Relaxed structures: C2/c Lu2SiO5(20-1) on Pnma SnS(100)

2 cells of Lu2SiO5(20-1) on 6 of SnS(100), with [112] along [001]; the film is strained by −3.2% and −5.0% in the plane and +2.5% along its normal. The learned potential PET-MAD placed the film on the substrate, for up to three pairs of terminations. DFT then relaxed up to 6 Å on each side of the interface, with the rest of the substrate held and the rest of the film rigid, and the same atoms of each slab alone.

The interface (48 Lu, 120 O, 48 S, 24 Si and 48 Sn atoms), relaxed in r2SCAN+rVV10:
288
Lattice="0 8.8518 0 -11.8867 -4.4259 0 0 0 56" pbc="T T F"
Sn -8.92 -0.457 6.659
Sn -4.958 -0.457 6.659
Sn -8.92 3.968 6.659
Sn -4.958 3.968 6.659
Sn -0.996 3.968 6.659
Sn -0.996 8.394 6.659
S -10.901 -2.191 7.023
S -6.939 -2.191 7.023
S -10.901 2.235 7.023
S -6.939 2.235 7.023
S -2.977 2.235 7.023
S -2.977 6.661 7.023
S -8.922 0.009 9.223
S -4.96 0.009 9.223
S -0.997 0.009 9.223
S -8.922 4.435 9.223
S -4.96 4.435 9.223
S -0.997 4.435 9.223
Sn -10.906 -2.687 9.572
Sn -10.906 1.739 9.572
Sn -6.944 1.739 9.572
Sn -2.982 1.739 9.572
Sn -6.944 6.165 9.572
Sn -2.982 6.165 9.572
Sn -8.915 -1.656 12.27
Sn -4.953 -1.656 12.27
Sn -8.915 2.769 12.27
Sn -4.953 2.769 12.27
Sn -0.991 2.769 12.27
Sn -0.991 7.195 12.27
S -10.896 0.069 12.616
S -6.934 0.069 12.616
S -2.972 0.069 12.616
S -10.896 4.495 12.616
S -6.934 4.495 12.616
S -2.972 4.495 12.616
S -8.915 -2.144 14.86
S -8.915 2.282 14.86
S -4.953 2.282 14.86
S -0.991 2.282 14.86
S -4.953 6.708 14.86
S -0.991 6.708 14.86
Sn -10.896 -3.869 15.206
Sn -10.896 0.557 15.206
Sn -6.934 0.557 15.206
Sn -2.972 0.557 15.206
Sn -6.934 4.982 15.206
Sn -2.972 4.982 15.206
Sn -8.915 -0.557 17.852
Sn -4.953 -0.557 17.852
Sn -8.915 3.869 17.852
Sn -4.953 3.869 17.852
Sn -0.991 3.869 17.852
Sn -0.991 8.295 17.852
S -10.896 -2.282 18.198
S -6.934 -2.282 18.198
S -10.896 2.144 18.198
S -6.934 2.144 18.198
S -2.972 2.144 18.198
S -2.972 6.569 18.198
S -8.915 -0.069 20.442
S -4.953 -0.069 20.442
S -0.991 -0.069 20.442
S -8.915 4.356 20.442
S -4.953 4.356 20.442
S -0.991 4.356 20.442
Sn -10.896 -2.769 20.788
Sn -10.896 1.656 20.788
Sn -6.934 1.656 20.788
Sn -2.972 1.656 20.788
Sn -6.934 6.082 20.788
Sn -2.972 6.082 20.788
Sn -4.985 2.789 23.406
Sn -8.922 2.861 23.353
Sn -0.957 7.194 23.394
Sn -4.97 -1.674 23.493
Sn -0.946 2.631 23.495
Sn -8.864 -1.681 23.658
S -10.906 0.008 23.833
S -6.886 0.05 23.769
S -2.973 0.037 23.802
S -2.898 4.429 23.765
S -10.925 4.505 23.791
S -6.951 4.572 23.803
S -8.903 2.316 25.905
S -4.896 2.423 25.941
S -0.954 6.628 25.975
S -1.039 2.169 26.105
S -4.856 6.532 26.17
S -8.962 -2.075 26.305
Sn -10.814 0.639 26.285
Sn -2.842 4.739 26.269
Sn -3.082 0.495 26.361
Sn -6.988 5.037 26.409
Sn -6.865 0.762 26.465
Sn -11.047 -4.105 26.561
O -0.979 0.051 28.254
O -6.972 2.191 28.333
O -0.365 3.815 28.919
O -6.37 6.046 28.936
Lu -10.145 -0.946 29.062
Lu -4.26 5.746 29.088
O -10.995 -2.91 29.309
O -2.469 6.987 29.323
Lu -1.155 1.946 29.441
O -5.071 3.769 29.36
O -8.328 0.238 29.481
Lu -7.111 4.13 29.499
Si -1.098 7.856 29.454
Si -7.029 1.214 29.589
O -3.304 1.814 29.666
O -9.269 3.992 29.68
O -11.781 2.467 29.99
O -8.872 -2.278 30.247
O -5.805 0.314 30.16
O -2.917 4.408 30.225
Si -9.904 -3.518 30.339
Si -3.944 3.155 30.336
Lu -9.623 2.022 30.445
Lu -3.651 -0.162 30.455
Lu -6.888 -1.668 30.59
Lu -0.905 4.943 30.56
O -1.42 -0.032 30.767
O -7.398 2.216 30.841
O -10.616 0.159 30.863
O -4.686 6.829 30.866
O -1.115 2.899 31.487
O -7.049 5.13 31.511
O -10.517 -3.797 31.796
O -4.538 2.843 31.8
O -4.022 0.145 32.432
O -9.992 2.361 32.414
Lu -5.973 1.317 32.544
Lu -0.051 7.958 32.538
O -6.515 -0.969 32.769
O -0.577 5.665 32.751
Lu -10.462 0.298 33.013
Si -1.067 2.519 33.045
Lu -4.519 6.939 33.015
O -9.092 -1.367 33.115
Si -7 4.736 33.063
O -3.153 5.273 33.116
O -0.851 0.945 33.368
O -6.779 3.163 33.385
O -7.971 0.874 33.542
O -2.022 7.508 33.546
O -11.701 -1.229 33.821
Si -7.781 -0.716 33.797
O -5.755 5.418 33.845
Si -1.837 5.916 33.793
Lu -10.324 -2.959 33.85
Lu -4.381 3.682 33.853
O -2.361 2.788 34.001
O -8.304 5.001 34.001
Lu -2.926 0.508 34.224
Lu -8.87 2.721 34.224
O -4.887 1.641 34.41
O -10.831 3.854 34.41
O -4.226 -1.114 35.022
O -10.169 1.099 35.022
O -7.632 -1.152 35.338
O -1.689 5.487 35.338
O -9.986 -2.777 35.942
O -4.043 3.862 35.942
Lu -1.819 3.433 36.136
Lu -7.762 5.646 36.136
O -2.919 1.366 36.358
O -8.862 3.579 36.358
Lu -5.047 1.994 36.509
Lu -10.99 4.207 36.509
Si -4.628 -1.33 36.552
Si -10.571 0.883 36.552
O -7.228 1.631 36.587
O -1.284 8.27 36.587
O -11.751 -0.197 36.789
O -5.808 6.441 36.789
O -0.612 1.832 37.118
O -6.555 4.045 37.118
O -5.139 0.005 37.314
O -11.082 2.218 37.314
Lu -7.313 -0.358 37.4
Si -1.791 0.751 37.356
Si -7.734 2.964 37.356
Lu -1.37 6.28 37.4
O -9.447 0.27 37.557
O -3.504 6.909 37.557
Lu -10.544 -1.795 37.775
Lu -4.601 4.844 37.775
O -8.314 -2.222 37.969
O -2.37 4.417 37.969
O -10.668 -3.85 38.572
O -4.725 2.789 38.572
O -2.183 0.532 38.888
O -8.126 2.745 38.888
O -7.465 -0.008 39.503
O -1.522 6.631 39.503
Lu -3.481 -1.09 39.689
Lu -9.424 1.123 39.689
O -9.99 -1.152 39.91
O -4.047 5.487 39.91
Lu -7.978 -2.048 40.075
Si -4.56 2.366 40.102
Si -10.503 4.579 40.102
Lu -2.035 4.59 40.075
O -0.614 2.911 40.151
O -6.557 5.123 40.151
O -4.397 0.777 40.342
O -10.341 2.99 40.342
O -5.455 -1.481 40.675
O -11.399 0.732 40.675
Si -11.237 -0.857 40.914
Lu -1.877 1.345 40.942
O -3.294 3.023 40.864
Lu -7.82 3.558 40.942
O -9.237 5.236 40.864
Si -5.294 5.782 40.914
O -11.748 -3.976 41.108
O -5.805 2.663 41.108
Lu -6.371 0.383 41.331
Lu -0.427 7.022 41.331
O -2.388 -0.697 41.516
O -8.332 1.516 41.516
O -7.67 -1.239 42.129
O -1.726 5.4 42.129
O -11.076 -1.277 42.445
O -5.133 5.362 42.445
O -1.544 1.524 43.049
O -7.487 3.737 43.049
Lu -11.206 -3.331 43.243
Lu -5.263 3.308 43.243
O -6.363 1.241 43.465
O -0.42 7.88 43.465
O -4.757 -0.729 43.561
Lu -2.547 -0.344 43.615
O -10.7 1.484 43.561
Lu -8.491 1.869 43.615
Si -8.072 -1.455 43.659
Si -2.128 5.184 43.659
O -9.268 -2.527 43.888
O -3.325 4.112 43.888
O -4.007 1.613 44.117
O -9.95 3.826 44.117
O -8.645 -0.118 44.344
O -2.702 6.521 44.344
Si -5.216 0.573 44.416
Si -11.16 2.786 44.416
Lu -10.781 -0.471 44.452
Lu -4.837 6.167 44.452
O -6.971 -2.077 44.73
O -1.028 4.561 44.73
Lu -2.155 2.492 44.946
Lu -8.098 4.705 44.946
O -11.781 -2.351 45.1
O -5.837 4.288 45.1
O -2.09 0.403 45.658
O -8.033 2.616 45.658
O -5.438 0.283 45.971
O -11.381 2.496 45.971
O -10.751 -0.294 46.61
O -4.808 6.345 46.61
O -3.61 2.811 46.75
O -9.554 5.024 46.75
Lu -6.669 -1.358 47.003
Lu -0.725 5.28 47.003
Lu -11.236 -2.367 47.096
Si -1.779 -0.233 47.095
O -7.846 0.366 47.116
Si -7.722 1.98 47.095
Lu -5.292 4.272 47.096
O -1.903 7.005 47.116
O -0.399 0.314 47.722
O -6.342 2.527 47.722
O -1.225 3.171 47.704
O -7.168 5.383 47.704
Lu -4.745 1.115 48.053
Lu -10.688 3.328 48.053
O -2.946 0.039 48.17
O -8.889 2.252 48.17
Si -2.797 3.241 48.162
Si -8.741 5.454 48.162
O -9.138 -1.813 48.295
Lu -9.664 0.256 48.312
O -3.194 4.826 48.295
Lu -3.72 6.895 48.312
O -5.486 -0.803 48.66
O -11.43 1.41 48.66
O -3.552 2.421 49.283
O -9.496 4.634 49.283

The strained slab of C2/c Lu2SiO5(20-1) alone (48 Lu, 120 O and 24 Si atoms), relaxed in r2SCAN+rVV10:
192
Lattice="0 8.8518 0 -11.8867 -4.4259 0 0 0 34.56" pbc="T T F"
O -1.059 0.06 6.795
O -7.003 2.273 6.795
O -0.33 3.755 7.419
O -6.273 5.968 7.419
Lu -10.137 -0.965 7.755
O -8.353 0.245 7.839
Lu -4.194 5.673 7.755
O -2.41 6.884 7.839
O -10.928 -2.944 7.921
Si -7.001 1.183 7.941
O -4.984 3.695 7.921
Si -1.058 7.821 7.941
Lu -1.09 1.844 8.001
Lu -7.033 4.057 8.001
O -3.231 1.774 8.296
O -9.174 3.987 8.296
O -5.773 0.21 8.435
O -11.717 2.423 8.435
Si -9.834 -3.539 8.944
O -8.824 -2.268 8.866
Si -3.891 3.1 8.944
O -2.881 4.371 8.866
Lu -3.611 -0.2 8.989
Lu -9.555 2.013 8.989
Lu -6.811 -1.709 9.063
Lu -0.867 4.93 9.063
O -1.382 -0.141 9.325
O -7.325 2.072 9.326
O -10.593 0.151 9.437
O -4.65 6.79 9.437
O -1.048 2.886 10.039
O -6.991 5.099 10.039
O -10.474 -3.82 10.385
O -4.53 2.819 10.385
O -4.032 0.132 10.958
O -9.975 2.345 10.958
Lu -5.983 1.309 11.091
Lu -0.039 7.948 11.091
O -6.531 -0.98 11.28
O -0.588 5.659 11.28
Lu -10.475 0.299 11.589
Si -1.052 2.519 11.601
Si -6.996 4.731 11.601
Lu -4.532 6.938 11.589
O -9.108 -1.359 11.685
O -3.165 5.28 11.685
O -0.845 0.941 11.913
O -6.789 3.154 11.913
O -7.953 0.87 12.108
O -2.01 7.508 12.108
Si -7.78 -0.724 12.342
Si -1.837 5.915 12.342
Lu -10.322 -2.96 12.412
O -11.705 -1.23 12.407
Lu -4.379 3.679 12.412
O -5.762 5.409 12.407
O -2.352 2.785 12.552
O -8.296 4.998 12.552
Lu -2.918 0.506 12.774
Lu -8.861 2.719 12.774
O -4.879 1.639 12.96
O -10.823 3.852 12.96
O -4.217 -1.116 13.572
O -10.161 1.097 13.572
O -7.624 -1.154 13.889
O -1.681 5.484 13.889
O -9.978 -2.779 14.493
O -4.034 3.859 14.493
Lu -1.81 3.431 14.687
Lu -7.754 5.644 14.687
O -2.911 1.364 14.909
O -8.854 3.577 14.909
Si -4.619 -1.332 15.102
Si -10.563 0.881 15.102
O -7.22 1.629 15.138
Lu -5.038 1.992 15.059
Lu -10.982 4.205 15.059
O -1.276 8.267 15.138
O -11.742 -0.2 15.339
O -5.799 6.439 15.339
O -0.603 1.83 15.669
O -6.547 4.043 15.669
O -5.13 0.003 15.864
Si -1.782 0.748 15.907
O -11.074 2.215 15.864
Si -7.726 2.961 15.907
Lu -7.305 -0.361 15.951
Lu -1.361 6.278 15.951
O -9.439 0.267 16.108
O -3.496 6.906 16.108
Lu -10.536 -1.797 16.326
Lu -4.593 4.842 16.326
O -8.306 -2.224 16.52
O -2.362 4.414 16.52
O -10.66 -3.853 17.122
O -4.717 2.786 17.122
O -2.175 0.53 17.439
O -8.118 2.743 17.439
O -7.457 -0.01 18.053
O -1.514 6.629 18.053
Lu -3.473 -1.093 18.239
Lu -9.416 1.12 18.239
O -9.982 -1.155 18.461
O -4.038 5.484 18.461
Lu -7.97 -2.051 18.625
Lu -2.027 4.588 18.625
Si -4.551 2.364 18.653
O -0.605 2.908 18.701
Si -10.495 4.577 18.653
O -6.549 5.121 18.701
O -4.389 0.775 18.893
O -10.332 2.988 18.893
O -5.447 -1.484 19.226
O -11.39 0.729 19.226
O -3.286 3.021 19.414
O -9.229 5.234 19.414
Si -11.229 -0.859 19.465
Lu -1.869 1.342 19.492
Lu -7.812 3.555 19.492
Si -5.286 5.78 19.465
O -11.74 -3.979 19.659
O -5.796 2.66 19.659
Lu -6.362 0.381 19.881
Lu -0.419 7.02 19.881
O -2.38 -0.699 20.067
O -8.323 1.514 20.067
O -7.661 -1.241 20.679
O -1.718 5.397 20.679
O -11.068 -1.279 20.995
O -5.125 5.359 20.995
O -1.535 1.521 21.599
O -7.479 3.734 21.599
Lu -11.198 -3.333 21.794
Lu -5.255 3.306 21.794
O -6.355 1.239 22.016
O -0.412 7.878 22.016
O -4.749 -0.731 22.112
O -10.692 1.481 22.112
Si -8.063 -1.457 22.209
Lu -2.539 -0.346 22.166
Lu -8.482 1.867 22.166
Si -2.12 5.181 22.209
O -9.26 -2.529 22.438
O -3.316 4.11 22.438
O -3.998 1.611 22.668
O -9.942 3.824 22.668
O -8.637 -0.121 22.895
O -2.694 6.518 22.895
Lu -10.772 -0.474 23.002
Si -5.208 0.571 22.966
Si -11.151 2.784 22.966
Lu -4.829 6.165 23.002
O -6.963 -2.08 23.281
O -1.02 4.559 23.281
Lu -2.146 2.49 23.496
Lu -8.09 4.703 23.496
O -11.773 -2.353 23.651
O -5.829 4.285 23.651
O -2.082 0.401 24.209
O -8.025 2.614 24.209
O -5.429 0.281 24.521
O -11.373 2.493 24.521
O -10.743 -0.296 25.161
O -4.8 6.343 25.161
O -3.602 2.809 25.301
O -9.545 5.022 25.301
Lu -11.227 -2.37 25.646
Lu -6.66 -1.361 25.554
Si -1.771 -0.235 25.646
Si -7.714 1.978 25.646
Lu -5.284 4.269 25.646
Lu -0.717 5.278 25.554
O -7.838 0.364 25.666
O -1.894 7.003 25.666
O -0.39 0.312 26.273
O -6.334 2.525 26.273
O -1.217 3.168 26.254
O -7.16 5.381 26.254
Lu -4.737 1.112 26.604
Lu -10.68 3.325 26.604
O -2.938 0.037 26.721
O -8.881 2.25 26.721
Si -2.789 3.239 26.713
Si -8.732 5.452 26.713
O -9.129 -1.816 26.846
O -3.186 4.823 26.846
Lu -9.655 0.253 26.862
Lu -3.712 6.892 26.862
O -5.478 -0.805 27.211
O -11.421 1.407 27.211
O -3.544 2.419 27.834
O -9.487 4.632 27.834
